Relaxed structures: PtSTe on PtSSe

In the stack, the two sheets are strained by up to about 3% to share a cell.

The stack (Pt25S25Se13Te12), relaxed in r2SCAN+rVV10:
75
Lattice="13.0067 0 0 -6.5034 11.2642 0 0 0 22.9005" pbc="T T F"
S 7.507 0.287 6.998
S 4 1.154 7.001
S 0.498 2.021 7.001
S 10.005 2.889 7
S 6.502 3.755 7
S 2.998 4.619 6.998
S -0.5 5.49 6.999
S 9.006 6.359 6.998
S 5.503 7.22 7.001
S 2.002 8.085 6.999
S -1.499 8.954 6.999
S -5.003 9.82 7.002
S 4.504 10.686 7.002
Pt 0 -0.001 8.23
Pt 9.506 0.866 8.222
Pt 6.002 1.731 8.22
Pt 2.499 2.599 8.224
Pt -1.001 3.467 8.225
Pt 8.505 4.334 8.22
Pt 5.001 5.2 8.222
Pt 1.5 6.064 8.226
Pt -2.001 6.934 8.225
Pt 7.504 7.799 8.226
Pt 4.003 8.663 8.226
Pt 0.502 9.53 8.224
Pt -3.002 10.398 8.226
Se 2.003 0.576 9.581
Se 11.506 1.45 9.578
Se 8.005 2.313 9.565
Se 4.5 3.172 9.57
Se 0.998 4.045 9.581
Se -2.503 4.916 9.576
Se 6.997 5.776 9.572
Se 3.498 6.64 9.58
Se 0.002 7.509 9.583
Se -3.501 8.375 9.581
Se 6.002 9.242 9.582
Se 2.505 10.109 9.577
Se -0.994 10.971 9.574
Te 4.641 0.173 13.25
Te 11.147 0.166 13.246
Te 1.393 2.052 13.243
Te -1.854 3.922 13.247
Te 1.394 5.804 13.242
Te -1.856 7.678 13.242
Te 4.646 7.68 13.243
Te -5.108 9.557 13.242
Te 1.389 9.553 13.246
Te 7.896 2.045 13.257
Te 4.646 3.931 13.252
Te 7.904 5.802 13.251
Pt 0.312 0.171 14.688
Pt 6.813 0.169 14.694
Pt 3.561 2.048 14.692
Pt 10.066 2.047 14.693
Pt 0.311 3.925 14.691
Pt 6.814 3.925 14.695
Pt -2.938 5.802 14.692
Pt 3.562 5.805 14.692
Pt 0.309 7.679 14.692
Pt 6.813 7.681 14.69
Pt -2.942 9.555 14.69
Pt 3.561 9.556 14.69
S 2.477 0.17 15.899
S 8.98 0.169 15.9
S -0.772 2.047 15.902
S 5.73 2.047 15.903
S 2.478 3.927 15.902
S 8.983 3.924 15.902
S -0.773 5.802 15.901
S 5.729 5.804 15.9
S -4.024 7.678 15.902
S 2.477 7.679 15.903
S -0.775 9.555 15.902
S 5.73 9.557 15.9
